Relaxed surfaces of TaAlO4 (P2/c)

Miller indices refer to the conventional cell with roughly a = 4.5 Å, b = 5.5 Å, c = 4.9 Å, beta = 90.5°. A slab's termination, or an adsorbate's site, needn't be the most stable one. Unless it was free, the lattice is the bulk crystal's, which may come from another functional.

A (11-1) slab (8 Al, 32 O and 8 Ta atoms), relaxed in r2SCAN:
48
Lattice="6.7362 0 0 -3.118 6.3648 0 0 0 25.8022" pbc="T T F"
O -0.444 4.637 7.509
O 4.192 2.616 7.861
O 2.11 4.327 7.878
O 0.547 2.175 8.404
Al 2.443 2.611 8.443
Ta 0.961 5.622 8.541
O 2.503 0.701 8.562
Ta -1.056 3.299 8.659
Al 0.739 0.417 9.079
O 5.571 0.366 9.221
O -2.222 4.941 9.482
O 0.432 4.665 10.007
O 2.689 2.949 10.256
O 5.313 2.718 10.587
O 0.726 0.952 10.833
Al 5.584 0.948 11.165
Ta 4.068 4.24 11.255
O 3.73 0.569 11.361
O 2.56 5.399 11.566
Ta 2.261 1.727 11.721
Al 0.696 5.038 11.809
O -1.207 5.055 12.167
O 0.91 3.254 12.341
O 3.541 3.004 12.738
O 5.813 1.285 13.064
O 1.708 1.035 13.461
O 0.707 5.599 13.635
Al -1.196 5.616 13.993
Ta 0.357 2.562 14.081
O 3.677 5.255 14.236
O -1.112 3.72 14.441
Ta 5.286 0.049 14.547
Al 3.77 3.341 14.638
O 1.892 3.337 14.97
O 4.041 1.571 15.215
O -0.071 1.34 15.546
O -0.932 5.989 15.795
O 1.722 5.713 16.32
O 3.783 3.923 16.581
Al 1.879 3.872 16.723
Ta 3.674 0.989 17.143
O 0.115 3.588 17.24
Ta -1.461 5.032 17.261
Al 0.175 1.678 17.36
O 2.071 2.114 17.398
O 5.162 1.673 17.941
O -2.61 6.327 17.924
O -0.056 6.017 18.293

A (011) slab (6 Al, 24 O and 6 Ta atoms), relaxed in r2SCAN:
36
Lattice="4.5241 0 0 0.1186 7.3204 0 0 0 25.5864" pbc="T T F"
O 1.108 3.137 7.486
O 3.359 0.583 7.837
Al 2.24 1.921 8.052
O 0.827 5.842 8.207
Ta 0.243 4.134 8.863
O 3.305 2.894 9.075
Ta 4.481 7.203 9.258
O 1.26 1.256 9.376
O 3.482 5.514 9.826
O 1.319 3.862 10.331
Al 2.315 2.206 10.748
O 3.479 0.769 10.82
O 1.153 6.51 11.043
Al 2.392 5.121 11.321
O 3.344 3.466 11.686
O 1.106 1.832 12.076
Ta 0.061 0.054 12.465
O 3.4 5.988 12.651
O 1.362 4.587 12.936
Ta 0.057 3.2 13.121
O 3.537 1.422 13.51
O 1.418 7.109 13.9
Al 2.37 5.454 14.265
O 3.608 4.065 14.544
Al 2.327 1.049 14.838
O 1.164 2.485 14.766
O 3.442 6.712 15.255
O 1.279 5.061 15.76
O 3.383 1.998 16.211
Ta 0.28 3.371 16.328
O 1.338 0.36 16.512
Ta 4.518 6.44 16.723
O 3.934 4.732 17.38
Al 2.403 1.333 17.535
O 1.284 2.671 17.749
O 3.535 0.118 18.1

A (110) slab (6 Al, 24 O and 6 Ta atoms), relaxed in r2SCAN:
36
Lattice="4.8822 0 0 -0.1099 7.0867 0 0 0 24.5619" pbc="T T F"
O 1.428 1.527 7.1
O 0.863 5.118 7.128
Al 1.257 6.867 7.701
Ta 1 3.297 7.756
O 2.886 6.387 8.169
O 4.236 2.859 8.329
O 0.487 0.105 9.279
O 1.947 3.624 9.341
Ta 3.573 6.336 9.869
Al 3.583 2.911 10.038
O 2.864 1.177 10.152
O 4.432 4.654 10.162
O 0.32 2.407 10.929
O 1.942 5.889 10.907
Al 1.133 4.193 11.071
Ta 1.241 0.751 11.186
O 2.739 3.375 11.697
O 4.4 6.922 11.773
O 0.373 4.365 12.789
O 2.143 0.825 12.865
Ta 3.641 3.449 13.376
Al 3.749 0.007 13.491
O 4.562 1.794 13.633
O 2.83 5.398 13.655
O 2.018 3.023 14.41
O 0.34 6.633 14.4
Al 1.299 1.289 14.524
Ta 1.2 4.951 14.693
O 2.935 0.576 15.221
O 4.395 4.095 15.283
O 0.646 1.341 16.233
O 1.886 4.9 16.393
Ta 3.882 0.903 16.806
Al 3.515 4.42 16.861
O 3.909 6.169 17.434
O 3.455 2.673 17.462
